Relaxed structures: amorphous Si63H37 at 1.960 g/cm³

A learned potential made each cell by melting and quenching, and DFT then relaxed it at 0 K.

A cell of the glass, at a fixed density (H50Si85), relaxed in r2SCAN+rVV10:
135
Lattice="12.7346 0 0 0 12.7346 0 0 0 12.7346" pbc="T T T"
Si 5.327 2.648 0.072
Si 11.411 1.393 0.18
Si 2.73 10.523 0.222
Si 12.508 8.679 0.548
Si 5.819 5.938 0.87
Si 11.16 6.692 1.004
Si 4.409 9.169 1.031
Si 2.074 1.507 1.119
Si 6.427 10.417 1.141
H 8.743 11.295 1.158
H 9.771 3.938 1.334
H 7.499 9.385 1.308
Si 8.382 3.436 1.531
Si 1.997 6.674 1.5
Si 8.487 1.112 1.649
Si 0.119 5.179 1.657
Si 10.112 11.022 1.697
Si 3.79 5.301 1.946
Si 1.1 10.155 1.995
Si 10.713 0.51 2.255
Si 5.283 2.647 2.429
Si 3.056 3.154 2.472
Si 9.422 7.112 2.525
Si 7.004 12.231 2.622
Si 1.273 12.55 2.622
Si 7.083 6.569 2.695
Si 2.809 8.618 2.741
H 3.888 10.883 3.008
Si 6.97 4.231 3.186
H 5.86 9.447 3.159
H 10.382 4.146 3.254
Si 9.937 9.279 3.261
Si 11.776 4.518 3.591
H 7.92 11.559 3.593
Si 5.305 0.686 3.708
H 0.011 7.755 3.679
Si 12.298 9.184 3.703
Si 3.341 12.095 3.707
H 9.832 6.46 3.802
Si 12.308 0.666 4.009
Si 6.169 8.301 4.075
H 8.631 1.966 4.284
Si 3.606 5.608 4.32
H 11.736 5.753 4.401
Si 2.293 3.611 4.618
Si 0.071 2.866 4.796
Si 3.877 7.912 4.865
Si 8.238 9.148 4.915
Si 6.888 3.664 5.406
H 10.278 11.443 5.483
Si 8.991 1.281 5.552
Si 0.428 10.225 5.644
H 8.14 10.433 5.64
H 5.829 10.845 5.562
H 8.386 12.667 5.557
H 10.461 1.278 5.655
H 9.979 3.737 5.661
Si 5.578 1.769 5.793
H 8.915 5.902 5.757
H 8.739 8.072 5.801
Si 2.428 11.478 5.769
Si 11.648 11.945 5.774
Si 5.286 5.188 5.884
H 0.425 6.698 5.864
H 5.963 6.502 5.956
H 12.345 2.914 6.21
Si 8.852 4.505 6.249
Si 3.412 2.586 6.362
H 11.548 4.969 6.503
H 8.528 2.034 6.732
H 10.617 8.952 6.744
H 0.453 9.286 6.814
Si 12.257 6.193 6.935
Si 2.084 0.761 7
Si 5.751 11.041 7.044
H 0.683 1.234 7.145
H 11.628 12.627 7.094
Si 3.847 8.164 7.372
H 6.996 6.924 7.547
Si 6.216 0.483 7.63
Si 10.656 7.754 7.625
H 8.482 9.475 7.641
Si 3.541 10.544 7.625
Si 4.066 4.433 7.729
H 8.975 4.476 7.727
H 9.332 7.088 7.692
H 10.866 2.419 7.812
H 9.442 0.13 7.908
Si 6.042 7.766 8.316
Si 7.206 9.768 8.348
Si 8.232 0.445 8.734
Si 2.966 6.309 8.651
Si 0.764 5.591 8.787
H 0.85 4.102 8.947
Si 2.844 12.505 8.957
Si 10.774 2.912 9.21
H 10.943 4.39 9.184
Si 4.809 0.968 9.419
H 7.594 5.126 9.463
Si 4.912 3.304 9.576
H 5.821 7.011 9.573
H 12.025 9.653 9.62
Si 11.226 8.399 9.767
H 11.916 2.324 9.961
Si 7.982 11.236 9.967
Si 8.72 2.237 10.145
H 1.268 9.881 10.066
Si 7.118 3.949 10.246
H 9.41 10.854 10.192
H 11.4 12.549 10.192
H 3.543 9.133 10.324
Si 12.49 6.611 10.614
Si 1.626 0.3 10.897
Si 3.409 6.178 11.029
Si 2.25 9.354 11.048
H 5.311 10.57 11.007
H 9.665 5.206 11.144
H 8.237 9.072 11.057
H 6.108 8.13 11.381
Si 9.67 8.905 11.418
Si 3.624 3.792 11.502
Si 12.16 12.383 11.475
Si 5.336 0.593 11.676
Si 6.435 11.289 11.705
H 9.296 12.394 11.716
Si 1.571 2.569 11.758
Si 10.983 5.35 11.842
Si 1.528 7.328 11.995
Si 9.211 1.088 12.154
Si 5.01 7.52 12.181
H 9.582 7.775 12.396
Si 6.999 4.21 12.549
Si 11.168 10.394 12.453
Si 3.252 12.713 12.547
Si 12.362 3.579 12.612

A cell of the glass, at a fixed density (H50Si85), relaxed in r2SCAN+rVV10:
135
Lattice="12.7346 0 0 0 12.7346 0 0 0 12.7346" pbc="T T T"
H 1.447 4.475 0.181
H 8.283 5.796 0.17
H 4.626 2.301 0.302
Si 1.908 5.879 0.334
H 6.202 4.384 0.417
H 12.723 8.283 0.397
Si 11.93 10.983 0.438
Si 8.975 3.027 0.546
Si 4.97 9.327 0.472
H 4.471 0.071 0.598
H 2.294 2.795 0.648
H 10.194 3.884 0.628
Si 2.732 10.061 0.583
H 6.362 1.091 0.762
Si 5.403 7.131 1.016
Si 7.76 6.86 1.071
Si 6.59 10.821 1.236
Si 3.577 2.513 1.321
Si 9.404 8.435 1.522
Si 10.726 12.692 1.487
H 11.747 1.029 1.706
H 11.456 6.155 1.716
Si 0.853 10.178 1.929
H 3.384 1.323 2.188
Si 1.891 6.458 2.595
Si 8.195 2.647 2.708
Si 11.051 7.207 2.696
Si 4.351 4.073 2.833
Si 8.095 9.8 2.803
H 4.182 12.135 2.799
Si 4.204 6.381 2.905
H 1.118 11.237 2.95
Si 5.609 11.798 3.046
H 1.566 3.234 3.061
Si 0.393 8.216 3.102
Si 6.611 4.167 3.23
Si 7.772 6.161 3.266
H 11.317 2.446 3.429
H 12.339 4.537 3.411
Si 7.226 0.683 3.529
Si 9.483 12.635 3.523
H 10.244 4.442 3.551
Si 1.075 4.518 3.63
H 4.383 9.189 3.597
H 12.319 12.551 3.97
Si 10.026 2.114 4.103
Si 9.904 5.77 4.139
H 3.876 0.853 4.245
H 3.853 3.64 4.183
H 2.746 8.982 4.405
Si 5.455 9.862 4.404
Si 7.147 8.149 4.48
H 6.444 3.652 4.622
H 11.823 10.21 4.584
H 1.447 1.079 4.849
Si 8.704 10.893 4.784
Si 5.303 6.619 4.947
Si 1.416 8.842 5.073
Si 0.388 0.083 5.19
H 8.07 4.938 5.414
Si 10.682 9.993 5.513
Si 4.301 0.65 5.65
Si 6.639 0.928 5.809
Si 1.347 4.767 5.924
Si 6.722 5.092 6.021
Si 1.298 10.905 6.195
H 3.699 1.812 6.372
Si 10.416 2.52 6.366
Si 10.389 5.838 6.43
Si 1.801 7.038 6.468
Si 8.039 8.326 6.691
Si 4.901 9.727 6.718
Si 4.124 7.42 6.795
Si 10.379 8.095 6.76
Si 3.462 11.559 6.813
Si 11.713 0.686 6.92
Si 6.464 3.001 6.912
Si 11.973 4.236 6.892
Si 8.058 12.18 7.156
Si 10.446 11.51 7.3
H 0.533 10.687 7.467
Si 2.517 3.716 7.648
Si 7.011 10.147 7.7
H 1.875 2.371 7.788
Si 8.596 2.944 7.845
Si 7.219 6.471 7.866
H 12.579 0.944 8.104
Si 9.037 5.186 8.305
Si 4.745 3.681 8.377
H 2.806 9.406 8.448
Si 0.778 7.124 8.539
Si 5.078 6.132 8.574
Si 11.407 8.181 8.814
Si 3.259 12.713 8.839
H 1.8 0.277 8.959
Si 8.197 0.976 9.029
Si 12.138 3.899 9.254
Si 1.399 4.997 9.321
Si 11.182 10.451 9.34
Si 2.32 8.472 9.52
H 12.244 2.45 9.588
Si 4.438 1.807 9.809
H 10.595 7.38 9.771
H 6.015 11.955 9.788
Si 7.381 9.573 9.945
H 7.855 8.146 10.029
H 11.153 0.478 10.078
Si 10.198 4.745 10.23
Si 4.244 7.449 10.279
Si 6.349 0.549 10.408
Si 9.756 0.245 10.523
Si 3.737 11.242 10.539
H 2.154 5.039 10.607
H 0.44 0.005 10.686
Si 9.292 10.681 10.71
H 9.568 3.509 10.787
H 0.201 7.541 10.857
Si 5.261 9.482 10.889
H 3.536 2.106 10.961
Si 0.003 11.343 10.958
H 7.335 4.933 11.07
Si 1.873 9.991 11.145
H 10.244 5.754 11.31
H 6.479 2.75 11.435
H 4.432 4.713 11.738
H 10.871 8.389 11.669
Si 7.151 3.893 12.12
Si 4.044 6.099 12.141
Si 0.139 7.094 12.263
H 11.694 6.223 12.403
H 2.21 0.404 12.515
Si 10.295 9.52 12.451
Si 3.35 12.182 12.608
Si 7.066 0.068 12.663
Si 9.274 0.845 12.66

A cell of the glass, at a fixed density (H50Si85), relaxed in r2SCAN+rVV10:
135
Lattice="12.7346 0 0 0 12.7346 0 0 0 12.7346" pbc="T T T"
Si 7.871 9.683 0.047
Si 2.7 7.047 0.056
Si 2.614 1.424 0.404
H 10.8 5.562 0.459
H 4.039 6.683 0.575
Si 12.107 8.402 0.896
Si 8.032 2.497 0.988
H 3.734 4.383 1.085
Si 5.859 1.573 1.386
H 5.096 2.855 1.496
H 1.377 4.214 1.481
Si 1.679 8.494 1.513
Si 3.016 10.464 1.467
Si 0.016 11.631 1.5
Si 9.107 0.556 1.591
Si 11.403 0.774 1.555
Si 2.664 3.476 1.553
Si 7.103 5.986 1.56
H 5.695 5.664 1.928
H 11.92 4.71 2.011
H 4.807 8.05 2.004
Si 2.079 12.533 2.047
Si 7.156 9.821 2.213
Si 8.61 4.308 2.285
Si 10.455 7.686 2.446
Si 4.876 9.445 2.541
Si 10.716 5.353 2.595
Si 8.085 7.749 2.729
H 0.396 3.111 2.953
H 2.932 3.109 2.972
Si 12.332 1.939 3.378
H 0.256 6.712 3.352
H 3.737 0.617 3.476
Si 5.22 0.715 3.466
H 3.818 5.324 3.55
Si 1.538 7.456 3.565
Si 12.623 10.953 3.761
H 5.737 12.101 3.831
Si 8.247 11.025 3.922
Si 8.845 0.692 4.012
Si 1.014 0.255 4.108
H 10.872 5.161 4.056
H 6.234 4.92 4.229
H 10.284 0.495 4.301
Si 8.467 3.073 4.273
H 11.363 2.431 4.389
H 5.553 1.691 4.537
Si 10.481 10.582 4.541
Si 3.013 5.979 4.629
Si 10.548 8.302 4.658
H 7.09 3.028 4.816
Si 4.93 9.205 4.874
Si 1.103 9.265 4.975
Si 8.343 7.729 5.06
H 3.062 11.523 5.068
H 1.771 0.554 5.356
H 0.149 6.359 5.583
Si 7.111 9.71 5.586
H 1.73 3.107 5.719
H 11.189 4.363 5.67
Si 6.12 5.273 5.673
Si 4.697 7.105 5.781
H 6.504 0.004 5.92
Si 12.356 7.72 5.912
Si 3.077 10.254 5.864
Si 9.785 4.024 5.966
H 11.14 0.426 6.209
Si 7.837 0.568 6.226
Si 2.518 4.289 6.181
Si 8.288 5.817 6.371
Si 10.786 11.735 6.518
Si 4.705 3.83 6.954
H 5.008 0.75 7.083
H 9.874 3.158 7.174
H 7.578 3.761 7.229
H 0.866 10.698 7.244
H 2.993 12.705 7.515
Si 7.572 2.346 7.658
H 11.688 4.345 7.792
Si 7.18 10.303 7.837
Si 8.88 11.929 7.771
Si 11.393 7.405 7.942
Si 5.02 7.785 8.001
Si 12.377 11.086 8.006
Si 3.197 11.306 8.003
Si 5.357 1.81 8.066
H 4.775 4.772 8.119
H 1.064 1.069 8.225
H 6.123 6.765 8.228
Si 1.889 5.017 8.301
Si 9.096 6.855 8.301
Si 12.369 5.421 8.558
H 8.551 2.263 8.775
Si 5.249 11.017 8.962
H 7.394 4.945 9.09
Si 3.417 6.578 9.185
Si 7.894 8.646 9.232
Si 0.457 0.181 9.266
Si 11.856 9.205 9.261
H 11.636 2.786 9.364
H 9.333 5.87 9.391
H 2.839 2.044 9.565
Si 9.641 0.221 9.746
Si 2.71 3.488 9.913
Si 5.457 0.428 10.029
Si 11.514 1.532 10.166
Si 2.085 11.486 10.154
Si 9.797 9.344 10.301
Si 6.838 4.815 10.455
Si 4.491 4.911 10.515
H 10.35 4.435 10.731
Si 11.664 5.14 10.703
Si 0.891 9.582 10.711
Si 4.578 9.555 10.684
Si 2.713 8.117 10.757
Si 7.632 0.653 10.855
H 1.811 3.565 11.104
Si 6.557 8.542 11.207
Si 10.26 11.318 11.342
H 12.648 4.321 11.444
Si 7.258 2.824 11.583
H 5.788 2.73 11.917
H 4.344 5.091 11.988
Si 7.383 6.511 11.988
H 1.528 1.258 12.134
Si 9.321 7.89 12.057
Si 3.676 11.196 12.055
Si 4.622 0.586 12.268
Si 11.263 6.701 12.335
Si 11.595 2.161 12.443
Si 12.176 10.382 12.398
H 10.477 3.132 12.633
H 1.861 5.826 12.621
Si 8.382 11.943 12.588
H 0.117 2.893 12.711

A cell of the glass, at a fixed density (H50Si85), relaxed in r2SCAN+rVV10:
135
Lattice="12.7346 0 0 0 12.7346 0 0 0 12.7346" pbc="T T T"
Si 3.884 4.734 0.091
H 9.845 6.721 0.089
Si 8.738 0.652 0.176
Si 3.441 0.879 0.166
Si 6.804 11.871 0.179
Si 5.714 1.361 0.332
Si 12.308 9.151 0.443
Si 12.699 0.322 0.637
Si 9.174 2.912 0.63
Si 2.673 6.657 0.58
Si 2.496 2.951 0.684
Si 7.227 8.484 0.684
H 10.622 2.834 0.949
Si 0.669 5.554 0.931
Si 3.104 11.369 0.903
Si 10.348 10.23 1.216
Si 0.864 10.98 1.158
Si 10.548 12.55 1.343
H 0.568 1.271 1.622
H 9.292 6.257 1.688
Si 12.358 7.345 1.933
Si 6.313 10.294 1.885
Si 6.726 5.233 2.189
Si 8.154 7.027 2.261
H 10.989 7.132 2.455
Si 3.134 7.891 2.517
H 9.925 9.58 2.497
Si 6.505 1.701 2.555
Si 8.046 3.416 2.576
Si 4.11 10.05 2.562
H 7.273 0.436 2.692
Si 1.817 3.643 2.768
H 2.855 0.62 2.926
H 11.466 2.31 2.932
H 5.454 5.257 2.966
H 0.429 3.449 3.236
Si 11.143 0.909 3.31
H 2.507 4.846 3.314
H 8.833 11.664 3.283
Si 0.47 10.498 3.413
H 3.986 7.104 3.465
Si 1.022 8.226 3.547
H 11.726 10.548 3.585
H 12.424 0.261 3.691
H 8.986 3.488 3.726
Si 7.601 10.939 3.707
Si 2.891 1.788 3.874
Si 5.137 1.953 4.407
H 6.762 11.937 4.431
Si 8.818 7.369 4.468
H 10.298 7.232 4.597
H 6.168 7.374 4.607
H 8.372 1.237 4.671
H 11.954 5.251 4.751
H 5.393 3.335 4.917
Si 3.638 10.272 4.873
Si 9.785 1.198 5.146
H 8.185 6.212 5.153
Si 1.586 11.395 5.246
Si 8.186 9.422 5.349
H 11.068 10.716 5.286
H 1.147 4.012 5.437
H 5.046 5.374 5.409
H 0.259 1.537 5.528
Si 1.636 0.978 5.617
H 10.11 2.579 5.618
H 7.837 3.875 5.568
Si 5.316 6.809 5.696
Si 1.281 7.305 5.68
Si 0.301 5.177 5.785
Si 3.434 8.164 5.983
H 2.981 3.847 6.244
Si 5.734 0.648 6.268
Si 10.021 10.42 6.303
H 0.85 10.708 6.349
Si 5.223 11.128 6.341
H 9.249 6.125 6.747
H 2.17 1.342 6.958
Si 7.897 3.481 6.998
Si 9.713 12.643 7.078
H 4.697 1.144 7.224
Si 6.727 9.591 7.164
H 2.733 11.978 7.331
H 11.184 3.478 7.426
Si 7.684 1.203 7.476
H 12.643 1.227 7.608
H 4.78 3.074 7.618
Si 3.507 3.836 7.634
H 9.164 3.934 7.599
Si 0.375 8.268 7.586
H 6.786 4.175 7.712
Si 10.862 8.706 7.654
Si 11.862 4.763 7.772
Si 10.16 6.444 7.872
Si 5.85 7.431 7.898
H 1.161 9.485 7.965
Si 3.898 8.885 8.191
Si 3.728 11.309 8.251
Si 11.6 0.518 8.386
Si 4.265 5.697 8.815
Si 2.329 3.098 9.532
Si 7.173 9.904 9.477
H 10.012 3.104 9.626
Si 0.713 7.033 9.582
Si 4.923 0.114 9.673
Si 6.946 1.343 9.696
Si 0.452 4.666 9.711
Si 2.947 7.393 9.65
Si 11.065 9.729 9.688
Si 12.517 11.527 9.748
Si 8.968 6.175 9.841
H 8.351 4.812 9.909
Si 7.138 7.6 9.87
Si 10.582 1.784 10.01
Si 2.147 11.426 10.066
Si 9.104 10.785 10.332
Si 8.857 0.362 10.638
Si 2.9 0.906 10.568
Si 4.126 4.153 10.607
Si 5.657 11.052 10.936
Si 11.992 8.165 11.087
H 12.073 11.971 11.114
H 11.463 1.953 11.183
Si 6.076 2.971 11.295
Si 10.522 6.418 11.543
Si 3.555 10.256 11.643
Si 3.725 7.936 11.722
Si 12.183 4.808 11.818
Si 5.983 7.209 11.866
H 0.334 0.863 12.044
H 8.996 3.85 12.22
H 11.711 3.479 12.252
H 1.4 3.054 12.404
Si 8.555 10.154 12.497
Si 6.178 4.971 12.676

A cell of the glass, at a fixed density (H50Si85), relaxed in r2SCAN+rVV10:
135
Lattice="12.7346 0 0 0 12.7346 0 0 0 12.7346" pbc="T T T"
H 12.116 8.33 0.043
Si 0.749 8.869 0.315
Si 9.56 11.852 0.322
Si 1.55 2.038 0.515
Si 12.733 3.771 0.508
H 3.053 6.609 0.588
Si 0.453 0.002 0.835
H 7.459 4.04 0.777
Si 8.227 7.789 0.806
H 5.468 2.784 0.91
H 0.707 5.026 0.907
Si 7.617 0.092 1.185
Si 8.738 3.375 1.161
H 10.967 6.276 1.291
H 8.474 6.424 1.344
Si 4.332 10.5 1.326
H 11.154 9.378 1.541
H 3.684 11.836 1.462
H 9.55 4.483 1.749
H 0.929 8.905 1.795
H 5.491 4.722 1.911
Si 10.253 10.444 2.041
H 3.65 9.531 2.222
Si 6.468 10.997 2.174
H 4.388 1.455 2.386
Si 8.199 9.404 2.502
Si 12.007 3.028 2.58
H 0.188 6.861 2.553
Si 1.635 2.8 2.712
Si 11.469 6.58 2.659
Si 8.404 1.637 2.857
H 2.353 4.091 2.938
H 6.861 6.396 3.033
Si 0.836 12.123 3.073
Si 6.168 5.088 3.183
H 10.742 7.76 3.182
H 1.636 10.862 3.163
Si 10.674 1.312 3.45
Si 11.334 11.806 3.571
H 2.607 8.251 3.68
Si 4.3 1.064 3.83
H 8.054 8.622 3.766
Si 11.248 4.695 4.001
Si 1.98 1.117 4.208
Si 7.409 3.35 4.221
Si 5.628 11.898 4.177
H 4.793 7.466 4.32
H 0.118 7.907 4.541
Si 7.697 0.017 4.796
Si 3.623 8.278 4.767
H 3.346 5.391 4.909
Si 4.757 4.942 5.013
H 1.418 5.145 5.04
H 10.671 8.726 5.141
Si 5.281 2.69 5.192
Si 9.318 4.368 5.317
Si 4.46 10.305 5.463
Si 0.199 4.519 5.629
Si 11.203 1.267 5.786
Si 8.688 10.82 5.802
Si 10.929 11.623 5.846
H 2.089 12.356 5.845
Si 0.665 2.12 5.904
H 7.011 6.957 5.961
Si 0.294 7.995 6.018
Si 9.519 8.608 6.092
H 5.444 9.748 6.442
Si 9.648 6.33 6.615
Si 6.057 6.035 6.653
Si 2.49 7.537 6.697
Si 2.839 11.413 6.733
H 2.596 6.069 6.935
Si 7.309 0.826 7.002
Si 10.162 2.982 7.025
Si 12.239 10.017 6.963
Si 12.01 6.111 7.198
Si 5.18 1.72 7.317
H 5.19 6.893 7.523
Si 7.609 11.391 7.755
H 10.232 0.683 7.895
H 3.963 4.545 7.886
H 8.959 6.216 7.938
Si 1.555 2.125 8.041
H 2.435 3.322 8.053
Si 4.265 12.533 8.139
Si 8.218 2.568 8.186
Si 6.963 4.524 8.201
Si 10.454 9.225 8.178
Si 1.296 10.562 8.252
Si 4.887 3.631 8.625
Si 11.26 4.153 8.741
H 5.02 9.544 8.707
Si 2.059 8.474 8.796
Si 5.686 10.872 8.856
H 7.088 8.149 9.072
Si 9.26 10.865 9.215
Si 10.082 0.198 9.291
Si 0.165 7.041 9.263
Si 2.549 0.502 9.41
Si 12.718 2.584 9.609
H 2.551 5.392 9.744
H 4.546 7.33 10.087
Si 7.779 5.266 10.226
Si 11.239 8.37 10.181
Si 1.011 11.737 10.24
Si 8.515 1.572 10.338
Si 12.011 0.52 10.39
Si 7.448 7.528 10.384
H 3.1 1.612 10.523
Si 9.988 4.647 10.644
Si 3.555 8.321 10.614
H 11.962 9.624 10.589
H 0.91 3.015 10.68
Si 1.453 5.794 10.672
Si 4.442 3.965 10.875
Si 6.353 11.185 11.065
H 3.004 3.763 11.219
H 4.777 5.373 11.191
H 0.842 4.619 11.295
H 7.007 4.573 11.302
H 10.672 5.752 11.387
Si 8.605 10.519 11.387
Si 9.293 8.309 11.518
Si 6.85 0.656 11.725
Si 9.811 2.677 11.946
Si 4.833 9.701 11.989
H 3.392 12.508 12.04
Si 3.373 1.265 12.086
H 11.832 4.045 12.104
Si 5.375 2.353 12.228
Si 2.273 7.278 12.239
Si 6.215 7.826 12.337
Si 1.458 10.983 12.385
Si 11.173 0.745 12.543
H 5.384 6.638 12.683

A cell of the glass, at a fixed density (H50Si86), relaxed in r2SCAN+rVV10:
136
Lattice="12.7834 0 0 0 12.7834 0 0 0 12.7834" pbc="T T T"
H 0.934 12.079 0.044
Si 7.058 11.947 0.102
Si 9.331 6.329 0.225
Si 11.04 9.925 0.384
H 3.331 11.212 0.426
Si 3.965 8.468 0.621
H 8.521 9.292 0.624
H 4.379 2.475 0.661
Si 0.919 0.589 0.796
Si 2.481 10.143 1.023
Si 7.629 2.314 1.062
Si 10.875 4.867 1.145
Si 3.5 6.288 1.236
H 6.585 6.42 1.277
H 8.819 7.078 1.421
H 5.107 8.882 1.491
Si 10.325 11.966 1.459
Si 12.404 6.562 1.601
H 4.022 0.337 1.834
H 7.723 3.494 1.941
Si 5.593 5.741 2.142
Si 7.143 0.28 2.174
H 5.762 4.264 2.153
Si 2.635 0.471 2.363
Si 11.994 0.51 2.36
Si 11.321 8.602 2.357
Si 1.668 6.164 2.672
H 12.524 3.647 2.806
H 5.859 0.455 2.909
H 8.372 4.917 3.053
H 8.127 10.338 3.1
Si 2.157 11.008 3.127
Si 8.761 11.69 3.134
Si 9.796 4.475 3.187
H 12.515 12.359 3.419
H 8.365 8.127 3.517
Si 0.162 9.821 3.533
Si 12.634 2.378 3.6
H 9.765 3.06 3.656
H 5.048 9.939 3.792
Si 2.22 2.181 3.944
Si 9.737 8.162 4.094
H 7.293 2.462 4.231
Si 2.416 4.555 4.219
Si 5.965 6.5 4.27
Si 1.174 7.855 4.25
H 6.301 7.948 4.287
Si 3.846 10.287 4.616
H 5.004 2.957 4.79
Si 10.396 6.057 4.811
Si 9.85 12.024 5.171
H 5.733 12.755 5.249
H 10.104 0.7 5.259
Si 6.404 2.985 5.304
Si 3.926 6.135 5.308
Si 12.003 10.965 5.293
Si 12.53 6.54 5.552
Si 3.001 8.259 5.585
H 7.024 10.863 5.665
Si 11.981 2.78 5.766
Si 4.47 12.233 5.843
Si 2.709 1.01 5.943
Si 0.786 4.518 5.858
Si 6.966 5.17 5.935
H 8.888 2.168 6.085
Si 0.977 12.232 6.145
Si 9.337 8.916 6.33
H 11.947 9.993 6.435
H 6.484 2.079 6.477
H 6.125 8.679 6.461
Si 8.247 10.959 6.521
Si 9.883 3.074 6.719
Si 9.19 5.284 6.66
H 8.369 7.827 6.682
Si 12.647 1.101 7.198
Si 5.17 5.875 7.269
H 4.741 11.875 7.259
H 1.309 9.867 7.378
H 1.498 11.552 7.369
Si 1.87 8.512 7.592
H 9.906 12.662 7.639
Si 12.629 7.33 7.727
H 4.53 3.064 7.774
Si 5.728 8.08 7.762
Si 1.764 4.267 7.918
Si 1.812 1.962 8.042
Si 10.924 8.909 8.072
H 4.635 8.914 8.306
H 5.872 1.156 8.426
Si 11.042 0.231 8.548
Si 4.025 4.295 8.472
H 6.012 10.764 8.511
H 6.901 8.099 8.679
Si 7.407 11.265 8.723
Si 10.284 2.421 8.926
Si 9.374 5.768 8.965
H 6.293 4.843 9.129
Si 0.271 5.505 9.196
Si 11.568 10.826 9.326
H 3.665 11.958 9.321
Si 6.838 0.661 9.456
Si 9.634 7.957 9.731
Si 7.583 4.624 9.845
Si 11.114 4.412 9.918
Si 2.349 8.613 9.853
Si 8.265 2.416 10.016
H 1.444 11.698 10.056
Si 8.284 9.763 10.323
Si 0.837 10.367 10.346
Si 2.271 1.773 10.352
H 5.371 8.011 10.505
Si 3.7 3.599 10.679
Si 3.527 12.588 10.665
Si 1.523 6.618 10.792
H 4.882 10.281 10.99
H 12.26 0.773 11.078
Si 4.336 8.894 11.1
Si 10.141 10.881 11.142
H 4.53 6.193 11.219
Si 5.65 0.29 11.425
H 5.256 3.274 11.405
H 2.885 11.674 11.609
Si 0.282 1.865 11.731
H 6.58 6.828 11.732
Si 3.321 5.546 11.816
Si 10.649 7.795 11.798
Si 7.397 5.602 11.915
Si 9.223 2.18 12.125
Si 11.249 3.439 12.092
Si 0.101 7.522 12.332
Si 9.262 12.676 12.312
Si 7.427 9.699 12.475
Si 5.61 2.263 12.624
Si 0.521 9.818 12.588
H 6.611 4.632 12.721
H 6.345 8.727 12.673
